Relaxed structures from a DFT study of Si on Ga's site at the prismatic stacking fault on (11-20) in GaN (P63mc)

They can include metastable forms and reference structures, such as a clean host or a free molecule. Learned potentials proposed many of the starting structures, and made any amorphous part.

A guest at one site (Ga119N120Si, charge +1), relaxed in r2SCAN:
240
Lattice="10.3685 0 0 0 11.0286 0 -2.5921 0 24.0629" pbc="T T T"
Si -0.006 0.921 0.731
N 3.245 0.92 0.731
Ga 5.193 0.92 0.731
N 8.574 0.92 0.731
N 0.635 4.602 0.731
Ga 2.59 4.598 0.731
N 5.809 4.595 0.731
Ga 7.76 4.601 0.732
Ga -0.013 6.444 0.731
N 3.223 6.433 0.731
Ga 5.176 6.437 0.731
N 8.405 6.435 0.732
Ga 2.59 10.13 0.731
N 5.844 10.122 0.731
Ga 7.792 10.103 0.732
N 0.581 10.268 0.731
N 0.582 1.762 2.185
Ga 2.59 1.829 2.307
N 5.844 1.833 2.312
Ga 7.792 1.843 2.331
Ga -0.016 3.678 2.301
N 3.215 3.662 2.319
Ga 5.18 3.672 2.323
N 8.41 3.676 2.317
N 0.631 7.38 2.307
Ga 2.588 7.356 2.32
N 5.813 7.358 2.321
Ga 7.765 7.352 2.324
Ga -0.016 9.21 2.334
N 3.215 9.201 2.31
Ga 5.18 9.196 2.32
N 8.41 9.195 2.322
Ga -0.015 0.901 3.905
N 3.216 0.926 3.897
Ga 5.181 0.92 3.911
N 8.411 0.918 3.908
N 0.632 4.578 3.888
Ga 2.588 4.595 3.914
N 5.814 4.593 3.907
Ga 7.767 4.599 3.918
Ga -0.006 6.433 3.904
N 3.221 6.434 3.906
Ga 5.176 6.433 3.915
N 8.411 6.435 3.907
N 0.637 10.109 3.91
Ga 2.591 10.11 3.918
N 5.811 10.11 3.911
Ga 7.762 10.108 3.922
N 0.633 1.836 5.469
Ga 2.59 1.845 5.504
N 5.815 1.835 5.499
Ga 7.768 1.844 5.51
Ga -0.008 3.675 5.501
N 3.225 3.681 5.502
Ga 5.179 3.675 5.509
N 8.408 3.68 5.501
N 0.633 7.343 5.495
N 5.818 7.348 5.503
Ga 2.588 7.353 5.508
Ga 7.771 7.353 5.509
Ga -0.006 9.181 5.51
N 3.226 9.193 5.502
Ga 5.179 9.185 5.512
N 8.41 9.193 5.503
Ga -0.006 0.907 7.082
N 3.225 0.928 7.088
Ga 5.177 0.907 7.094
N 8.412 0.928 7.09
N 0.634 4.584 7.087
Ga 2.586 4.608 7.096
N 5.819 4.587 7.094
Ga 7.769 4.608 7.097
Ga -0.007 6.42 7.093
N 3.227 6.442 7.094
Ga 5.178 6.422 7.097
N 8.411 6.441 7.095
N 0.635 10.101 7.089
Ga 2.586 10.121 7.095
N 5.819 10.102 7.095
Ga 7.77 10.121 7.097
N 0.646 1.832 8.665
N 5.831 1.832 8.676
Ga 2.591 1.857 8.694
Ga 7.776 1.857 8.696
Ga -0.001 3.657 8.693
N 3.239 3.681 8.676
Ga 5.183 3.657 8.697
N 8.423 3.681 8.677
N 0.647 7.347 8.674
N 5.831 7.347 8.678
Ga 2.591 7.371 8.697
Ga 7.775 7.371 8.698
Ga -0.001 9.172 8.696
N 3.239 9.196 8.676
Ga 5.183 9.172 8.698
N 8.423 9.196 8.678
Ga 0.007 0.934 10.24
Ga 5.191 0.934 10.245
N 3.249 0.976 10.244
N 8.434 0.976 10.246
N 0.657 4.538 10.244
N 5.841 4.539 10.247
Ga 2.599 4.58 10.245
Ga 7.783 4.58 10.246
Ga 0.007 6.448 10.244
Ga 5.191 6.448 10.246
N 3.249 6.489 10.246
N 8.433 6.489 10.247
N 0.657 10.055 10.244
Ga 2.599 10.095 10.244
N 5.841 10.054 10.247
Ga 7.783 10.095 10.246
Ga 2.599 0.935 12.097
Ga 7.784 0.934 12.1
N 0.657 0.977 12.09
N 5.842 0.976 12.093
N 3.249 4.539 12.093
N 8.434 4.538 12.094
Ga 0.007 4.58 12.097
Ga 5.192 4.58 12.098
Ga 2.599 6.448 12.098
Ga 7.784 6.448 12.099
N 0.657 6.489 12.092
N 5.842 6.489 12.093
Ga 0.007 10.097 12.097
N 3.249 10.054 12.092
Ga 5.192 10.095 12.098
N 8.434 10.054 12.094
Ga 0.001 1.857 13.646
Ga 5.185 1.857 13.647
Ga 2.593 3.657 13.646
Ga 7.777 3.657 13.648
Ga 0.001 7.371 13.645
Ga 5.185 7.371 13.646
Ga 2.593 9.172 13.645
Ga 7.777 9.172 13.647
N 3.24 1.833 13.662
N 8.425 1.832 13.666
N 0.648 3.681 13.662
N 5.833 3.681 13.663
N 3.24 7.347 13.662
N 8.425 7.347 13.663
N 0.648 9.196 13.661
N 5.833 9.196 13.662
N 0.636 0.928 15.247
Ga 2.588 0.907 15.248
N 5.822 0.927 15.248
Ga -0.004 4.607 15.247
N 3.229 4.587 15.246
Ga 5.18 4.607 15.248
N 8.413 4.586 15.249
N 0.637 6.442 15.245
Ga 2.588 6.422 15.247
N 5.821 6.442 15.246
Ga 7.772 6.421 15.249
Ga -0.004 10.121 15.247
N 3.229 10.101 15.245
Ga 5.18 10.121 15.247
N 8.414 10.101 15.248
Ga 7.773 0.907 15.253
Ga -0.002 1.841 16.836
N 3.228 1.834 16.84
Ga 5.182 1.841 16.835
N 0.636 3.679 16.838
Ga 2.59 3.673 16.834
N 5.821 3.679 16.839
Ga 7.774 3.673 16.838
N 3.228 7.349 16.837
N 8.412 7.348 16.841
Ga -0.002 7.355 16.834
Ga 5.182 7.355 16.834
N 0.636 9.194 16.838
Ga 2.59 9.187 16.833
N 5.821 9.194 16.838
Ga 7.774 9.187 16.835
N 8.412 1.833 16.85
N 0.633 0.921 18.438
Ga 2.587 0.917 18.427
N 5.82 0.921 18.437
Ga 7.773 0.917 18.44
N -1.958 4.59 18.44
Ga -0.004 4.597 18.426
N 3.227 4.593 18.432
Ga 5.18 4.597 18.425
N 0.635 6.435 18.432
Ga 2.588 6.432 18.425
N 5.819 6.434 18.432
Ga 7.772 6.43 18.428
N -1.957 10.108 18.437
Ga -0.004 10.11 18.426
N 3.227 10.108 18.432
Ga 5.18 10.11 18.425
Ga -0.003 1.842 20.022
N 3.223 1.837 20.028
Ga 5.176 1.841 20.016
N 0.633 3.678 20.025
Ga 2.587 3.677 20.017
N 5.816 3.677 20.026
Ga 7.768 3.678 20.025
N -1.959 7.345 20.032
Ga -0.005 7.35 20.018
N 3.226 7.35 20.024
Ga 5.179 7.35 20.017
N 0.633 9.19 20.025
Ga 2.587 9.187 20.015
N 5.818 9.19 20.025
Ga 7.771 9.183 20.016
N -1.959 1.838 20.058
N 0.624 0.924 21.629
Ga 2.589 0.921 21.614
N 5.819 0.916 21.618
Ga 7.761 0.901 21.621
N -1.96 4.579 21.638
Ga -0.004 4.593 21.611
N 3.222 4.594 21.619
Ga 5.175 4.598 21.608
N 0.629 6.433 21.62
Ga 2.584 6.434 21.61
N 5.818 6.433 21.619
Ga 7.771 6.434 21.621
N -1.955 10.11 21.616
Ga -0.001 10.109 21.607
N 3.219 10.111 21.615
Ga 5.17 10.107 21.604
Ga -0.002 1.829 23.219
N 3.252 1.834 23.214
Ga 5.2 1.843 23.195
N 0.623 3.662 23.207
Ga 2.587 3.672 23.203
N 5.818 3.676 23.209
Ga 7.76 3.678 23.224
N -1.961 7.38 23.219
Ga -0.005 7.356 23.205
N 3.221 7.358 23.206
Ga 5.173 7.352 23.201
N 0.623 9.2 23.216
Ga 2.588 9.196 23.205
N 5.818 9.195 23.204
Ga 7.761 9.21 23.192
N -2.01 1.762 23.341

A guest at one site (Ga119N120Si, charge +1), relaxed in r2SCAN:
240
Lattice="10.3685 0 0 0 11.0286 0 -2.5921 0 24.0629" pbc="T T T"
N 5.767 4.52 0.594
Ga -0.004 0.924 0.729
N 3.226 0.924 0.731
Ga 5.169 0.938 0.742
N 8.4 0.929 0.718
N 0.66 4.591 0.72
Ga 2.609 4.6 0.74
Ga 7.775 4.586 0.715
Ga -0.004 6.429 0.731
N 3.226 6.433 0.726
Ga 5.169 6.435 0.71
N 8.4 6.419 0.727
N 0.629 10.116 0.729
Ga 2.581 10.109 0.733
N 5.816 10.138 0.716
Ga 7.772 10.113 0.729
N 0.627 1.839 2.32
Ga 2.578 1.836 2.331
N 5.822 1.839 2.319
Ga 7.776 1.837 2.327
Ga -0.003 3.678 2.32
N 3.227 3.674 2.317
Ga 5.17 3.658 2.313
N 8.401 3.682 2.306
N 5.817 7.336 2.297
N 0.63 7.351 2.316
Ga 2.583 7.355 2.326
Ga 7.773 7.351 2.323
Ga -0.008 9.191 2.324
N 3.227 9.191 2.316
Ga 5.179 9.191 2.313
N 8.405 9.19 2.315
Ga -0.005 0.915 3.92
N 3.226 0.919 3.91
Ga 5.179 0.911 3.918
N 8.41 0.919 3.909
N 0.631 4.594 3.906
Ga 2.584 4.599 3.919
N 5.818 4.594 3.876
Ga 7.774 4.6 3.912
Ga -0.005 6.434 3.917
N 3.225 6.435 3.908
Ga 5.176 6.434 3.909
N 8.41 6.436 3.909
N 0.634 10.106 3.91
Ga 2.587 10.108 3.917
N 5.818 10.101 3.902
Ga 7.772 10.108 3.916
N 0.635 1.835 5.504
Ga 2.589 1.841 5.51
N 5.82 1.834 5.499
Ga 7.774 1.84 5.508
Ga -0.004 3.673 5.508
N 3.229 3.68 5.5
Ga 5.182 3.673 5.496
N 8.41 3.68 5.498
N 0.635 7.348 5.504
N 5.819 7.346 5.496
Ga 2.588 7.356 5.51
Ga 7.774 7.356 5.509
Ga -0.003 9.187 5.51
N 3.228 9.193 5.504
Ga 5.181 9.185 5.507
N 8.412 9.194 5.503
Ga -0.004 0.907 7.097
N 3.229 0.927 7.096
Ga 5.18 0.907 7.094
N 8.413 0.928 7.095
N 0.636 4.586 7.094
Ga 2.588 4.607 7.095
N 5.82 4.586 7.084
Ga 7.772 4.607 7.093
Ga -0.005 6.421 7.096
N 3.229 6.441 7.096
Ga 5.179 6.421 7.092
N 8.413 6.441 7.095
N 0.637 10.101 7.096
Ga 2.587 10.121 7.097
N 5.821 10.101 7.092
Ga 7.772 10.121 7.095
N 0.648 1.833 8.679
N 5.832 1.833 8.677
Ga 2.593 1.857 8.698
Ga 7.777 1.857 8.696
Ga 0.001 3.657 8.697
N 3.241 3.682 8.679
Ga 5.185 3.658 8.692
N 8.424 3.682 8.677
N 0.648 7.347 8.679
N 5.832 7.346 8.676
Ga 2.593 7.37 8.698
Ga 7.777 7.371 8.697
Ga 0 9.171 8.698
N 3.24 9.195 8.68
Ga 5.185 9.172 8.696
N 8.424 9.195 8.679
Ga 0.008 0.934 10.245
Ga 5.192 0.934 10.244
N 3.25 0.975 10.249
N 8.434 0.975 10.248
N 0.658 4.538 10.249
N 5.841 4.539 10.245
Ga 2.6 4.58 10.247
Ga 7.784 4.581 10.244
Ga 0.008 6.447 10.245
Ga 5.192 6.448 10.243
N 3.25 6.489 10.249
N 8.434 6.489 10.248
N 0.658 10.053 10.249
Ga 2.6 10.095 10.246
N 5.842 10.054 10.247
Ga 7.784 10.095 10.245
Ga 2.6 0.935 12.099
Ga 7.784 0.934 12.097
N 0.658 0.976 12.095
N 5.842 0.976 12.094
N 3.25 4.54 12.099
N 8.434 4.539 12.095
Ga 0.008 4.58 12.099
Ga 5.192 4.581 12.097
Ga 2.6 6.448 12.1
Ga 7.784 6.448 12.097
N 0.658 6.489 12.095
N 5.842 6.489 12.094
Ga 0.008 10.095 12.098
N 3.25 10.054 12.096
Ga 5.192 10.095 12.097
N 8.434 10.054 12.095
Ga 0 1.857 13.646
Ga 5.185 1.857 13.646
Ga 7.777 3.658 13.646
Ga 0 7.371 13.646
Ga 5.185 7.371 13.645
Ga 2.593 9.172 13.648
Ga 7.777 9.172 13.645
N 3.24 1.833 13.666
N 8.425 1.833 13.664
N 0.649 3.682 13.666
Ga 2.593 3.658 13.652
N 5.832 3.682 13.665
N 3.24 7.347 13.667
N 8.424 7.347 13.664
N 0.648 9.196 13.664
N 5.832 9.196 13.664
N 0.637 0.928 15.248
Ga 2.587 0.908 15.249
N 5.821 0.928 15.248
Ga 7.772 0.907 15.246
Ga -0.004 4.607 15.249
Ga 5.18 4.607 15.25
N 8.413 4.587 15.249
N 0.637 6.442 15.248
N 5.82 6.442 15.248
Ga 7.772 6.422 15.247
Ga -0.005 10.121 15.247
Ga 5.18 10.122 15.247
N 8.413 10.101 15.247
N 3.228 4.586 15.26
Ga 2.587 6.422 15.251
N 3.228 10.101 15.251
Ga -0.003 1.841 16.833
N 3.227 1.835 16.845
Ga 5.181 1.841 16.834
N 8.412 1.835 16.839
N 0.637 3.68 16.844
Ga 2.59 3.673 16.848
N 5.817 3.68 16.845
Ga 7.772 3.673 16.835
N 3.227 7.346 16.847
N 8.412 7.349 16.839
Ga -0.004 7.356 16.833
Ga 5.182 7.356 16.834
N 0.636 9.194 16.839
Ga 2.589 9.186 16.837
N 5.819 9.194 16.839
Ga 7.773 9.187 16.833
N 0.634 0.92 18.434
Ga 2.587 0.911 18.425
N 5.818 0.92 18.434
Ga 7.772 0.916 18.423
N -1.961 4.594 18.437
Ga -0.008 4.599 18.425
Ga 5.182 4.6 18.431
N 0.632 6.435 18.435
Ga 2.584 6.434 18.434
N 5.818 6.436 18.434
Ga 7.771 6.434 18.426
N -1.958 10.107 18.433
Ga -0.005 10.109 18.426
N 3.226 10.102 18.441
Ga 5.18 10.108 18.427
N 3.226 4.595 18.467
N -1.965 1.839 20.023
Ga -0.014 1.836 20.013
N 3.23 1.839 20.024
Ga 5.184 1.838 20.016
N 0.635 3.674 20.026
Ga 2.578 3.659 20.03
N 5.809 3.682 20.037
Ga 7.773 3.678 20.023
N 3.224 7.336 20.046
N -1.962 7.351 20.027
Ga -0.009 7.355 20.017
Ga 5.181 7.351 20.02
N 0.635 9.191 20.027
Ga 2.587 9.191 20.03
N 5.813 9.191 20.028
Ga 7.769 9.191 20.019
N 0.634 0.924 21.612
Ga 2.577 0.938 21.601
N 5.808 0.929 21.625
Ga 7.773 0.924 21.614
N -1.932 4.591 21.623
Ga 0.016 4.6 21.603
Ga 5.183 4.586 21.628
N 0.634 6.433 21.618
Ga 2.576 6.435 21.633
N 5.807 6.419 21.616
Ga 7.772 6.429 21.612
N -1.963 10.116 21.614
Ga -0.011 10.11 21.61
N 3.224 10.138 21.627
Ga 5.18 10.113 21.614
N 3.174 4.52 21.749
Ga 0.016 1.831 23.203
N -1.932 1.851 23.203
Ga 5.182 1.859 23.203
N 3.174 1.997 23.203
N 0.798 3.677 23.203
Si 2.587 3.678 23.203
N 5.838 3.677 23.203
Ga 7.785 3.677 23.203
N -1.966 7.353 23.203
Ga -0.016 7.358 23.203
N 3.228 7.36 23.203
Ga 5.183 7.355 23.203
N 0.629 9.192 23.203
Ga 2.58 9.201 23.203
N 5.816 9.19 23.203
Ga 7.769 9.194 23.203
